Relaxed structures from a DFT study of cyclo[C(C(C)(CH2))CCC(CH3)(O)CHCH] adsorbed on Ru(10-11)

They can include metastable forms and reference structures, such as a clean host or a free molecule. Learned potentials proposed many of the starting structures, and made any amorphous part.

A slab (C10H7ORu96), relaxed in rev-vdW-DF2 with the first 48 atoms held:
114
Lattice="12.7002 0 0 -2.2867 12.4927 0 0 0 25" pbc="T T F"
Ru -0.196 1.928 6
Ru 6.154 1.928 6
Ru 1.54 4.01 6
Ru 7.89 4.01 6
Ru 3.275 6.092 6
Ru 9.625 6.092 6
Ru -1.339 8.174 6
Ru 5.011 8.174 6
Ru 0.396 10.256 6
Ru 6.746 10.256 6
Ru 2.132 12.338 6
Ru 8.482 12.338 6
Ru 2.401 1.528 6.343
Ru 8.751 1.528 6.343
Ru 4.136 3.61 6.343
Ru 10.486 3.61 6.343
Ru -0.478 5.692 6.343
Ru 5.872 5.692 6.343
Ru 1.257 7.774 6.343
Ru 7.607 7.774 6.343
Ru 2.993 9.856 6.343
Ru 9.343 9.856 6.343
Ru -1.622 11.938 6.343
Ru 4.728 11.938 6.343
Ru 4.419 1.61 8.058
Ru 10.769 1.61 8.058
Ru -0.196 3.692 8.058
Ru 6.154 3.692 8.058
Ru 1.54 5.774 8.058
Ru 7.89 5.774 8.058
Ru 3.275 7.856 8.058
Ru 9.625 7.856 8.058
Ru -1.339 9.939 8.058
Ru 5.011 9.939 8.058
Ru 0.396 12.021 8.058
Ru 6.746 12.021 8.058
Ru 0.665 1.21 8.401
Ru 7.015 1.21 8.401
Ru 2.401 3.292 8.401
Ru 8.751 3.292 8.401
Ru 4.136 5.374 8.401
Ru 10.486 5.374 8.401
Ru -0.478 7.456 8.401
Ru 5.872 7.456 8.401
Ru 1.257 9.539 8.401
Ru 7.607 9.539 8.401
Ru 2.993 11.621 8.401
Ru 9.343 11.621 8.401
Ru 4.437 3.344 10.106
Ru 10.742 3.385 10.149
Ru -0.225 5.474 10.142
Ru 7.888 7.544 10.144
Ru 1.523 7.557 10.125
Ru -1.336 11.698 10.127
Ru 2.686 1.268 10.156
Ru 9.019 1.31 10.161
Ru 6.187 5.484 10.157
Ru 3.26 9.63 10.151
Ru 9.615 9.635 10.152
Ru 4.997 11.709 10.159
Ru 2.368 5.067 10.437
Ru 5.255 0.886 10.475
Ru 11.622 0.907 10.493
Ru 0.64 2.991 10.45
Ru 7.012 3 10.495
Ru 8.753 5.072 10.482
Ru 4.116 7.162 10.465
Ru 10.47 7.153 10.493
Ru -0.483 9.227 10.481
Ru 5.853 9.234 10.486
Ru 1.245 11.303 10.477
Ru 7.6 11.323 10.485
Ru 4.449 5.134 11.987
Ru 7.29 0.975 12.148
Ru 2.678 3.06 12.101
Ru -0.167 7.211 12.142
Ru 1.591 9.249 12.132
Ru 7.922 9.303 12.128
Ru 9.647 11.372 12.139
Ru 0.935 0.965 12.171
Ru 9.053 3.063 12.164
Ru 10.78 5.126 12.15
Ru 6.173 7.256 12.155
Ru 3.299 11.333 12.156
Ru 9.871 0.581 12.428
Ru 8.755 6.83 12.429
Ru 10.478 8.918 12.426
Ru -0.498 10.982 12.412
Ru 5.876 11.021 12.429
Ru 3.558 0.56 12.543
Ru 11.639 2.635 12.518
Ru 5.304 2.658 12.474
Ru 0.635 4.732 12.492
Ru 6.963 4.79 12.563
Ru 2.396 6.758 12.566
Ru 4.163 8.889 12.563
C 0.963 2.781 13.355
C 4.474 3.961 13.871
C 5.255 5.152 13.899
O 5.244 7.618 13.94
C 2.223 2.705 14.14
C 3.025 3.947 14.142
C 2.826 1.392 14.448
C 2.39 5.271 14.363
C 3.206 6.457 14.526
C 4.741 6.41 14.613
H 2.1 0.665 14.838
H 1.43 5.256 14.9
H 3.73 1.446 15.072
H 2.777 7.249 15.155
C 5.236 6.49 16.054
H 6.335 6.508 16.064
H 4.86 7.404 16.538
H 4.891 5.612 16.621

A slab (C10H7ORu96), relaxed in rev-vdW-DF2 with the first 48 atoms held:
114
Lattice="12.7002 0 0 -2.2867 12.4927 0 0 0 25" pbc="T T F"
Ru -0.196 1.928 6
Ru 6.154 1.928 6
Ru 1.54 4.01 6
Ru 7.89 4.01 6
Ru 3.275 6.092 6
Ru 9.625 6.092 6
Ru -1.339 8.174 6
Ru 5.011 8.174 6
Ru 0.396 10.256 6
Ru 6.746 10.256 6
Ru 2.132 12.338 6
Ru 8.482 12.338 6
Ru 2.401 1.528 6.343
Ru 8.751 1.528 6.343
Ru 4.136 3.61 6.343
Ru 10.486 3.61 6.343
Ru -0.478 5.692 6.343
Ru 5.872 5.692 6.343
Ru 1.257 7.774 6.343
Ru 7.607 7.774 6.343
Ru 2.993 9.856 6.343
Ru 9.343 9.856 6.343
Ru -1.622 11.938 6.343
Ru 4.728 11.938 6.343
Ru 4.419 1.61 8.058
Ru 10.769 1.61 8.058
Ru -0.196 3.692 8.058
Ru 6.154 3.692 8.058
Ru 1.54 5.774 8.058
Ru 7.89 5.774 8.058
Ru 3.275 7.856 8.058
Ru 9.625 7.856 8.058
Ru -1.339 9.939 8.058
Ru 5.011 9.939 8.058
Ru 0.396 12.021 8.058
Ru 6.746 12.021 8.058
Ru 0.665 1.21 8.401
Ru 7.015 1.21 8.401
Ru 2.401 3.292 8.401
Ru 8.751 3.292 8.401
Ru 4.136 5.374 8.401
Ru 10.486 5.374 8.401
Ru -0.478 7.456 8.401
Ru 5.872 7.456 8.401
Ru 1.257 9.539 8.401
Ru 7.607 9.539 8.401
Ru 2.993 11.621 8.401
Ru 9.343 11.621 8.401
Ru 9.03 1.284 10.113
Ru -0.187 5.453 10.137
Ru 7.87 7.552 10.134
Ru 3.267 9.629 10.143
Ru 9.588 9.651 10.055
Ru 4.997 11.705 10.149
Ru 2.673 1.297 10.156
Ru 4.412 3.384 10.154
Ru 10.774 3.356 10.161
Ru 6.14 5.477 10.152
Ru 1.539 7.565 10.155
Ru -1.342 11.706 10.157
Ru 5.271 0.901 10.483
Ru 11.62 0.904 10.469
Ru 0.646 2.994 10.479
Ru 7.007 2.984 10.487
Ru 2.395 5.078 10.487
Ru 8.737 5.08 10.473
Ru 4.125 7.149 10.501
Ru 10.46 7.15 10.463
Ru -0.497 9.243 10.48
Ru 5.852 9.214 10.484
Ru 1.244 11.298 10.506
Ru 7.59 11.316 10.47
Ru 0.987 0.934 12.145
Ru 7.302 0.96 12.129
Ru 2.689 3.057 12.144
Ru 10.816 5.099 12.139
Ru -0.127 7.199 12.115
Ru 7.87 9.281 12.143
Ru 3.311 11.373 12.145
Ru 9.637 11.407 12.14
Ru 8.995 3.022 12.152
Ru 4.473 5.112 12.158
Ru 6.21 7.195 12.154
Ru 1.543 9.306 12.194
Ru 3.551 0.61 12.435
Ru 9.857 0.552 12.399
Ru 5.258 2.654 12.429
Ru 4.143 8.916 12.42
Ru 10.338 9.06 12.437
Ru 5.865 10.998 12.426
Ru 11.63 2.57 12.526
Ru 0.709 4.706 12.51
Ru 7.038 4.724 12.529
Ru 2.444 6.833 12.455
Ru 8.843 6.741 12.62
Ru -0.451 10.974 12.56
C 9.057 4.748 13.404
C 10.618 6.83 13.744
C -1.355 8.035 13.761
O 0.564 9.462 13.986
C 10.286 4.466 14.196
C 11.196 5.601 14.249
C 0.633 6.952 14.152
C -0.023 5.613 14.418
C 10.75 3.104 14.472
H 1.709 6.969 14.492
C -0.102 8.288 14.547
H 9.959 2.41 14.784
H 11.63 3.039 15.13
H 0.411 4.988 15.213
C -0.261 8.523 16.039
H -0.859 9.429 16.212
H -0.77 7.667 16.508
H 0.728 8.653 16.502

A slab (C10H7ORu96), relaxed in rev-vdW-DF2 with the first 48 atoms held:
114
Lattice="12.7002 0 0 -2.2867 12.4927 0 0 0 25" pbc="T T F"
Ru -0.196 1.928 6
Ru 6.154 1.928 6
Ru 1.54 4.01 6
Ru 7.89 4.01 6
Ru 3.275 6.092 6
Ru 9.625 6.092 6
Ru -1.339 8.174 6
Ru 5.011 8.174 6
Ru 0.396 10.256 6
Ru 6.746 10.256 6
Ru 2.132 12.338 6
Ru 8.482 12.338 6
Ru 2.401 1.528 6.343
Ru 8.751 1.528 6.343
Ru 4.136 3.61 6.343
Ru 10.486 3.61 6.343
Ru -0.478 5.692 6.343
Ru 5.872 5.692 6.343
Ru 1.257 7.774 6.343
Ru 7.607 7.774 6.343
Ru 2.993 9.856 6.343
Ru 9.343 9.856 6.343
Ru -1.622 11.938 6.343
Ru 4.728 11.938 6.343
Ru 4.419 1.61 8.058
Ru 10.769 1.61 8.058
Ru -0.196 3.692 8.058
Ru 6.154 3.692 8.058
Ru 1.54 5.774 8.058
Ru 7.89 5.774 8.058
Ru 3.275 7.856 8.058
Ru 9.625 7.856 8.058
Ru -1.339 9.939 8.058
Ru 5.011 9.939 8.058
Ru 0.396 12.021 8.058
Ru 6.746 12.021 8.058
Ru 0.665 1.21 8.401
Ru 7.015 1.21 8.401
Ru 2.401 3.292 8.401
Ru 8.751 3.292 8.401
Ru 4.136 5.374 8.401
Ru 10.486 5.374 8.401
Ru -0.478 7.456 8.401
Ru 5.872 7.456 8.401
Ru 1.257 9.539 8.401
Ru 7.607 9.539 8.401
Ru 2.993 11.621 8.401
Ru 9.343 11.621 8.401
Ru 6.145 5.449 10.139
Ru 1.519 7.559 10.126
Ru 3.254 9.634 10.131
Ru 9.648 9.636 10.106
Ru 4.98 11.713 10.123
Ru 2.676 1.301 10.158
Ru 9.02 1.299 10.153
Ru 4.405 3.392 10.166
Ru 10.76 3.388 10.152
Ru -0.224 5.471 10.153
Ru 7.888 7.533 10.164
Ru -1.345 11.711 10.15
Ru 5.277 0.909 10.487
Ru 11.631 0.884 10.498
Ru 0.654 2.983 10.484
Ru 6.993 2.994 10.477
Ru 2.401 5.066 10.498
Ru 8.724 5.054 10.46
Ru 4.129 7.137 10.481
Ru 10.455 7.165 10.483
Ru -0.488 9.233 10.478
Ru 5.86 9.234 10.473
Ru 1.255 11.314 10.48
Ru 7.592 11.329 10.472
Ru 7.335 0.918 12.148
Ru 0.974 0.955 12.145
Ru 2.688 3.023 12.148
Ru 9.063 3.033 12.133
Ru -0.236 7.223 12.141
Ru 6.184 7.205 12.103
Ru 1.55 9.306 12.133
Ru 7.891 9.316 12.059
Ru 3.34 11.334 12.144
Ru 10.743 5.143 12.156
Ru 9.657 11.415 12.179
Ru 4.438 5.114 12.275
Ru 3.549 0.578 12.424
Ru 9.893 0.613 12.427
Ru 5.282 2.61 12.425
Ru 11.616 2.675 12.432
Ru 0.624 4.747 12.414
Ru 7.082 4.679 12.413
Ru 10.507 8.91 12.434
Ru -0.443 11.013 12.422
Ru 2.262 6.761 12.475
Ru 8.757 6.836 12.636
Ru 4.179 8.841 12.618
Ru 5.93 11.011 12.578
C 3.853 7.06 13.526
C 5.87 8.551 13.805
C 6.856 9.56 13.836
O 9.247 9.932 13.776
C 4.919 6.358 14.199
C 6.117 7.197 14.267
C 4.781 4.953 14.469
C 7.488 6.818 14.617
C 8.502 7.822 14.637
C 8.158 9.326 14.616
H 3.816 4.612 14.85
H 5.639 4.427 14.905
H 7.665 5.868 15.13
H 9.412 7.601 15.206
H 8.043 11.057 15.884
C 8.218 9.976 15.984
H 9.203 9.809 16.445
H 7.438 9.552 16.635

A slab (C10H7ORu96), relaxed in rev-vdW-DF2 with the first 48 atoms held:
114
Lattice="12.7002 0 0 -2.2867 12.4927 0 0 0 25" pbc="T T F"
Ru -0.196 1.928 6
Ru 6.154 1.928 6
Ru 1.54 4.01 6
Ru 7.89 4.01 6
Ru 3.275 6.092 6
Ru 9.625 6.092 6
Ru -1.339 8.174 6
Ru 5.011 8.174 6
Ru 0.396 10.256 6
Ru 6.746 10.256 6
Ru 2.132 12.338 6
Ru 8.482 12.338 6
Ru 2.401 1.528 6.343
Ru 8.751 1.528 6.343
Ru 4.136 3.61 6.343
Ru 10.486 3.61 6.343
Ru -0.478 5.692 6.343
Ru 5.872 5.692 6.343
Ru 1.257 7.774 6.343
Ru 7.607 7.774 6.343
Ru 2.993 9.856 6.343
Ru 9.343 9.856 6.343
Ru -1.622 11.938 6.343
Ru 4.728 11.938 6.343
Ru 4.419 1.61 8.058
Ru 10.769 1.61 8.058
Ru -0.196 3.692 8.058
Ru 6.154 3.692 8.058
Ru 1.54 5.774 8.058
Ru 7.89 5.774 8.058
Ru 3.275 7.856 8.058
Ru 9.625 7.856 8.058
Ru -1.339 9.939 8.058
Ru 5.011 9.939 8.058
Ru 0.396 12.021 8.058
Ru 6.746 12.021 8.058
Ru 0.665 1.21 8.401
Ru 7.015 1.21 8.401
Ru 2.401 3.292 8.401
Ru 8.751 3.292 8.401
Ru 4.136 5.374 8.401
Ru 10.486 5.374 8.401
Ru -0.478 7.456 8.401
Ru 5.872 7.456 8.401
Ru 1.257 9.539 8.401
Ru 7.607 9.539 8.401
Ru 2.993 11.621 8.401
Ru 9.343 11.621 8.401
Ru 2.678 1.288 10.149
Ru 9.03 1.285 10.149
Ru 4.429 3.387 10.138
Ru 10.755 3.386 10.148
Ru 6.166 5.465 10.117
Ru 3.26 9.627 10.136
Ru 9.612 9.626 10.148
Ru -0.203 5.451 10.154
Ru 1.53 7.544 10.16
Ru 7.885 7.548 10.152
Ru -1.351 11.714 10.152
Ru 5.002 11.707 10.179
Ru 7.044 2.985 10.431
Ru 5.264 0.901 10.453
Ru 11.614 0.903 10.478
Ru 0.683 2.978 10.504
Ru 2.396 5.054 10.497
Ru 8.744 5.064 10.483
Ru 4.112 7.13 10.499
Ru 10.478 7.143 10.469
Ru -0.49 9.231 10.475
Ru 5.851 9.221 10.478
Ru 1.244 11.308 10.479
Ru 7.591 11.304 10.474
Ru 0.911 0.954 12.145
Ru 9.047 3.043 12.143
Ru 10.784 5.121 12.136
Ru -0.215 7.226 12.128
Ru 6.171 7.216 12.142
Ru 1.558 9.274 12.134
Ru 7.914 9.283 12.138
Ru 9.625 11.367 12.133
Ru 7.302 0.932 12.221
Ru 2.758 3.071 12.169
Ru 4.432 5.18 12.179
Ru 3.32 11.396 12.196
Ru 9.883 0.578 12.431
Ru 5.409 2.663 12.434
Ru 11.602 2.66 12.421
Ru 7.032 4.764 12.402
Ru 8.747 6.827 12.429
Ru 4.117 8.922 12.416
Ru 10.466 8.902 12.425
Ru -0.523 10.95 12.425
Ru 5.897 10.953 12.444
Ru 0.608 4.696 12.498
Ru 2.377 6.87 12.524
Ru 3.486 0.447 12.557
C 5.397 0.805 13.399
C 3.603 4.344 13.83
C 4.149 3.071 13.919
O 1.592 5.587 14.08
C 4.349 0.738 14.473
H 2.002 11.058 14.634
C 1.405 11.972 14.639
C 3.632 1.988 14.69
C 2.59 4.806 14.825
H 0.481 11.93 15.224
H 3.63 6.619 15.363
C 2.466 2.328 15.492
C 1.964 3.597 15.514
C 3.191 5.748 15.874
H 1.957 1.547 16.064
H 1.071 3.811 16.109
H 3.98 5.233 16.44
H 2.408 6.086 16.568
